Relaxed structures from a DFT study of Ti(OiPr)4 adsorbed on hydroxylated monoclinic HfO2(-111), with 2.3 terminal OH and 2.3 bridging OH per nm²

They can include metastable forms and reference structures, such as a clean host or a free molecule. Learned potentials proposed many of the starting structures, and made any amorphous part.

A slab (H16Hf48O104), relaxed in r2SCAN+rVV10 with the first 60 atoms held:
168
Lattice="14.5298 0 0 -5.9445 12.018 0 0 0 28" pbc="T T F"
H 2.377 3.76 5
H 9.642 3.76 5
H -0.596 9.769 5
H 6.669 9.769 5
O 3.038 3.335 5.553
O 10.303 3.335 5.553
O 0.065 9.344 5.553
O 7.33 9.344 5.553
H 4.508 4.306 5.786
H 11.773 4.306 5.786
H 1.536 10.315 5.786
H 8.801 10.315 5.786
O -1.937 4.688 6.192
O 5.328 4.688 6.192
O -4.909 10.697 6.192
O 2.356 10.697 6.192
O 6.383 1.025 6.715
O 13.647 1.025 6.715
O 3.41 7.034 6.715
O 10.675 7.034 6.715
O 0.897 4.344 6.889
O 8.162 4.344 6.889
O -2.075 10.353 6.889
O 5.19 10.353 6.889
O 2.512 0.836 7.306
O 9.777 0.836 7.306
Hf -0.877 3.189 7.261
Hf 6.388 3.189 7.261
O -0.461 6.845 7.306
O 6.804 6.845 7.306
Hf -3.849 9.198 7.261
Hf 3.416 9.198 7.261
Hf 4.537 0.309 7.466
Hf 11.802 0.309 7.466
O 4.497 2.43 7.526
O 11.762 2.43 7.526
Hf 2.509 2.982 7.482
Hf 9.774 2.982 7.482
Hf 1.565 6.318 7.466
Hf 8.83 6.318 7.466
O 1.525 8.439 7.526
O 8.79 8.439 7.526
Hf -0.463 8.991 7.482
Hf 6.802 8.991 7.482
Hf 0.645 0.096 7.785
Hf 7.91 0.096 7.785
Hf -2.327 6.104 7.785
Hf 4.938 6.104 7.785
O 3.116 4.888 8.185
O 10.381 4.888 8.185
O 0.143 10.897 8.185
O 7.408 10.897 8.185
O 0.657 2.218 8.376
O 7.922 2.218 8.376
O -2.315 8.227 8.376
O 4.95 8.227 8.376
O -1.284 4.466 8.727
O 5.981 4.466 8.727
O -4.257 10.475 8.727
O 3.008 10.475 8.727
O 4.593 0.515 9.433
O 11.858 0.519 9.435
O 1.621 6.524 9.433
O 8.883 6.522 9.432
O 2.807 2.789 9.786
O 10.072 2.787 9.788
O -0.166 8.797 9.785
O 7.097 8.798 9.785
O 0.328 0.156 9.938
O 7.594 0.154 9.937
O -2.644 6.163 9.937
O 4.621 6.163 9.937
Hf 2.764 4.935 10.296
Hf 10.031 4.932 10.293
Hf -0.209 10.944 10.295
Hf 7.055 10.947 10.296
Hf 0.922 2.1 10.546
Hf 8.186 2.098 10.545
Hf -2.051 8.108 10.545
Hf 5.214 8.107 10.545
O 0.879 4.229 10.612
O 8.146 4.225 10.618
O -2.091 10.235 10.614
O 5.173 10.235 10.615
O -1.084 2.588 10.685
O 6.181 2.587 10.679
Hf 6.138 4.715 10.75
O -4.057 8.595 10.678
O 3.208 8.595 10.676
Hf 3.165 10.721 10.749
Hf -1.127 4.716 10.752
Hf -4.099 10.724 10.751
Hf 4.298 1.879 10.986
Hf 11.563 1.881 10.994
Hf 1.325 7.888 10.985
Hf 8.589 7.889 10.981
O 2.437 0.649 11.354
O 9.7 0.649 11.355
O -0.537 6.662 11.353
O 6.727 6.659 11.354
O 4.258 4.03 11.503
O 11.521 4.031 11.506
O 1.283 10.037 11.501
O 8.549 10.039 11.5
O 5.447 0.289 11.847
O 2.472 6.297 11.847
O 9.735 6.294 11.841
O 12.701 0.29 11.85
O 1.068 2.34 12.572
O 8.311 2.326 12.578
O -1.926 8.339 12.576
O 5.335 8.335 12.576
O -0.858 4.605 12.927
O 6.408 4.591 12.924
O -3.831 10.599 12.921
O 3.43 10.596 12.919
O 3.95 1.927 13.085
O 11.191 1.93 13.1
O 0.971 7.937 13.084
O 8.236 7.936 13.078
Hf 2.12 0.706 13.511
Hf 9.387 0.693 13.504
Hf -0.85 6.717 13.514
Hf 6.412 6.716 13.512
O 2.561 4.378 13.745
O -0.414 10.387 13.741
O 6.85 10.379 13.739
Hf 5.502 0.494 13.81
Hf 12.764 0.494 13.815
Hf 4.55 3.828 13.808
Hf 11.832 3.826 13.819
O 9.824 4.38 13.766
Hf 2.53 6.504 13.811
Hf 9.794 6.508 13.799
Hf 1.576 9.835 13.806
Hf 8.841 9.838 13.802
Hf 0.671 3.626 14.039
Hf 7.935 3.628 14.029
O -2.719 5.975 13.998
O 4.552 5.968 14.002
Hf -2.302 9.637 14.036
Hf 4.964 9.634 14.039
O -5.686 11.974 13.993
O 1.578 11.977 14.002
O -1.101 2.445 14.333
O 6.163 2.47 14.41
O -4.083 8.478 14.403
O 3.182 8.478 14.406
O 0.689 5.795 14.573
O 7.951 5.797 14.576
O -2.287 11.802 14.571
O 4.97 11.791 14.572
O 1.732 2.124 15.099
O 9.007 2.12 15.11
O -1.241 8.137 15.102
O 6.027 8.134 15.1
H 9.836 2.442 15.519
H 2.553 2.508 15.505
H -0.418 8.523 15.505
H 6.851 8.522 15.501
O 4.005 3.458 15.732
O 1.03 9.475 15.731
O 8.294 9.472 15.728
O 11.481 3.564 15.784
H 4.662 3.026 16.284
H 10.994 4.199 16.313
H 1.686 9.046 16.286
H 8.953 9.051 16.284

The free adsorbate (C12H28O4Ti), relaxed in r2SCAN+rVV10:
45
C12H28O4Ti
Ti -0.129 0.126 -0.568
C 2.943 -1.878 1.3
C 2.424 -1.597 -0.1
C 1.89 -2.846 -0.781
O 1.415 -0.616 -0.024
H 3.305 -0.96 1.765
H 2.142 -2.288 1.919
H 3.762 -2.599 1.271
H 3.242 -1.18 -0.706
H 1.08 -3.277 -0.188
H 1.499 -2.605 -1.77
H 2.677 -3.594 -0.888
C 0.071 3.773 -0.878
C 0.849 2.773 -1.717
C 2.296 2.647 -1.267
O 0.216 1.512 -1.676
H -0.967 3.821 -1.207
H 0.084 3.469 0.172
H 0.511 4.77 -0.956
H 0.831 3.098 -2.767
H 2.821 1.907 -1.873
H 2.814 3.603 -1.356
H 2.339 2.324 -0.223
C -2.121 1.966 2.558
C -1.139 0.838 2.289
C 0.235 1.112 2.879
O -1.038 0.643 0.896
H -2.258 2.11 3.631
H -1.746 2.897 2.127
H -3.089 1.745 2.108
H -1.536 -0.09 2.725
H 0.636 2.043 2.471
H 0.923 0.303 2.631
H 0.178 1.206 3.965
C -2.016 -3.153 -2.268
C -1.977 -2.153 -1.126
C -3.348 -1.584 -0.805
O -1.096 -1.1 -1.482
H -2.667 -3.993 -2.023
H -1.016 -3.535 -2.476
H -2.393 -2.667 -3.17
H -1.581 -2.655 -0.229
H -4.035 -2.377 -0.501
H -3.276 -0.853 0.002
H -3.758 -1.087 -1.686
